Relaxed surfaces of SiCo2Ni (F-43m)

Miller indices refer to the conventional cell with roughly a = 5.5 Å. A slab's termination, or an adsorbate's site, needn't be the most stable one. Unless it was free, the lattice is the bulk crystal's, which may come from another functional.

A (110) slab (12 Co, 6 Ni and 6 Si atoms, net moment 21.7 μB), relaxed in r2SCAN with the first 8 atoms held:
24
Lattice="3.9347 0 0 0 5.5645 0 0 0 23.8568" pbc="T T F"
Si 0 0 10.945
Co 1.967 1.391 10.945
Co 0 2.782 10.945
Ni 1.967 4.173 10.945
Co 1.967 0 12.912
Ni 0 1.391 12.912
Si 1.967 2.782 12.912
Co 0 4.173 12.912
Co 0 2.756 6.96
Si 0 5.553 7.038
Co 1.967 1.374 7.079
Ni 1.967 4.183 7.073
Co 1.967 0.005 8.976
Ni 0 1.393 9.006
Si 1.967 2.772 8.957
Co 0 4.161 8.994
Co 1.967 1.379 14.863
Co 0 2.788 14.881
Ni 1.967 4.175 14.851
Si 0 5.554 14.9
Ni 0 1.401 16.783
Si 1.967 2.771 16.818
Co 0 4.156 16.778
Co 1.967 5.538 16.896

A (111) slab (16 Co, 8 Ni and 8 Si atoms, net moment 27.9 μB), relaxed in r2SCAN with the first 10 atoms held:
32
Lattice="3.9347 0 0 0 6.8151 0 0 0 26.8707" pbc="T T F"
Co 0 0 11.829
Co 1.967 3.408 11.829
Si 0 2.272 12.632
Si 1.967 5.679 12.632
Ni 1.967 1.136 13.435
Ni 0 4.543 13.435
Co 0 0 14.239
Co 1.967 3.408 14.239
Co 0 2.272 15.042
Co 1.967 5.679 15.042
Ni 0 6.616 7.359
Co 1.967 5.453 7.834
Co 0 2.173 7.889
Co 1.967 0.997 8.415
Co 0 4.435 8.74
Si 1.967 3.237 9.232
Si 0 6.812 9.539
Ni 1.967 5.58 10.242
Ni 0 2.315 10.316
Co 1.967 1.1 10.852
Co 0 4.549 11.069
Si 1.967 1.116 15.846
Si 0 4.537 15.843
Ni 0 0.078 16.638
Ni 1.967 3.304 16.624
Co 1.967 5.657 17.342
Co 0 2.28 17.985
Co 1.967 1.112 18.236
Co 0 4.598 18.184
Si 1.967 3.487 18.911
Si 0 6.806 19.02
Ni 1.967 5.695 19.607

A (331) slab (32 Co, 16 Ni and 16 Si atoms, net moment 57.4 μB), relaxed in r2SCAN with the first 26 atoms held:
64
Lattice="7.8694 0 0 1.9674 8.5755 0 0 0 24.2327" pbc="T T F"
Co 1.967 7.673 10.201
Co 5.902 7.673 10.201
Si 3.935 6.319 10.521
Si 7.869 6.319 10.521
Ni 1.967 4.965 10.84
Ni 5.902 4.965 10.84
Co 3.935 3.611 11.159
Co 7.869 3.611 11.159
Co 1.967 2.257 11.478
Co 5.902 2.257 11.478
Si 3.935 0.903 11.797
Si 7.869 0.903 11.797
Ni 3.935 8.124 12.116
Ni 7.869 8.124 12.116
Co 1.967 6.77 12.436
Co 5.902 6.77 12.436
Co 3.935 5.416 12.755
Co 7.869 5.416 12.755
Si 1.967 4.062 13.074
Si 5.902 4.062 13.074
Ni 3.935 2.708 13.393
Ni 7.869 2.708 13.393
Co 1.967 1.354 13.712
Co 5.902 1.354 13.712
Co 0 0 14.031
Co 3.935 0 14.031
Ni 5.892 3.865 7.298
Co 3.849 2.597 7.388
Co 7.937 2.599 7.389
Co 1.96 1.253 7.779
Co 5.896 1.356 7.764
Si 5.921 8.549 7.968
Si 9.809 8.549 7.961
Ni 3.923 7.241 8.365
Ni 7.875 7.257 8.361
Co 1.962 5.834 8.523
Co 5.902 5.917 8.461
Co 3.955 4.538 8.937
Co 7.847 4.54 8.936
Si 1.965 3.228 9.059
Si 5.902 3.114 9.345
Ni 3.894 1.787 9.614
Ni 7.908 1.786 9.614
Co 1.967 0.44 9.929
Co 5.901 0.474 9.901
Si 3.937 7.199 14.341
Si 7.867 7.244 14.332
Ni 1.882 5.863 14.6
Ni 5.987 5.852 14.596
Co 3.932 4.585 14.935
Co 2.002 3.111 15.299
Co 5.871 3.113 15.299
Co 7.873 4.337 15.432
Si 7.872 1.805 15.597
Si 3.936 1.785 15.707
Ni 1.961 0.441 15.881
Ni 5.914 0.451 15.888
Co 1.967 7.68 16.299
Co 5.908 7.677 16.29
Co 3.939 6.385 16.496
Co 7.87 6.382 16.493
Si 1.999 5.015 16.752
Si 5.874 5.017 16.752
Ni 3.937 3.755 17.014

A (311) slab (28 Co, 14 Ni and 14 Si atoms, net moment 50.2 μB), relaxed in r2SCAN with the first 22 atoms held:
56
Lattice="6.8151 0 0 2.2717 7.5344 0 0 0 25.7644" pbc="T T F"
Ni 6.815 2.055 10.785
Ni 7.951 5.822 10.785
Si 4.543 2.74 11.204
Si 5.679 6.507 11.204
Co 2.272 3.425 11.624
Co 3.408 7.192 11.624
Co 5.679 0.342 12.043
Co 6.815 4.11 12.043
Ni 3.408 1.027 12.463
Ni 4.543 4.795 12.463
Si 1.136 1.712 12.882
Si 2.272 5.48 12.882
Co 5.679 2.397 13.302
Co 6.815 6.165 13.302
Co 3.408 3.082 13.721
Co 4.543 6.849 13.721
Ni 0 0 14.141
Ni 1.136 3.767 14.141
Si 4.543 0.685 14.56
Si 5.679 4.452 14.56
Co 2.272 1.37 14.979
Co 3.408 5.137 14.979
Co 2.467 3.408 7.24
Ni 5.653 0.139 7.741
Ni 6.814 4.275 7.706
Si 3.395 1.092 7.929
Si 4.479 4.735 7.943
Ni 3.819 7.042 7.944
Co 0.967 1.833 8.16
Co 1.982 5.485 8.243
Co 5.525 2.429 8.418
Co 6.058 6.383 8.748
Ni 3.394 3.074 9.344
Si 0.034 0.022 9.611
Si 1.149 3.735 9.612
Co 4.634 0.742 9.996
Co 2.239 0.972 10.036
Co 5.711 4.349 10.005
Co 3.591 5.479 10.056
Co 6.801 2.084 15.423
Co 7.921 5.807 15.423
Ni 4.497 2.756 15.8
Ni 5.623 6.521 15.797
Si 2.2 3.446 16.244
Si 3.335 7.215 16.235
Co 5.603 0.366 16.534
Co 6.773 4.125 16.673
Co 3.44 1.004 17.274
Co 4.593 4.794 17.289
Ni 1.129 1.714 17.48
Ni 2.263 5.483 17.478
Si 5.671 2.371 17.838
Si 6.806 6.197 17.835
Co 3.385 3.089 18.211
Co 4.446 6.88 18.23
Co 6.494 0.094 18.619
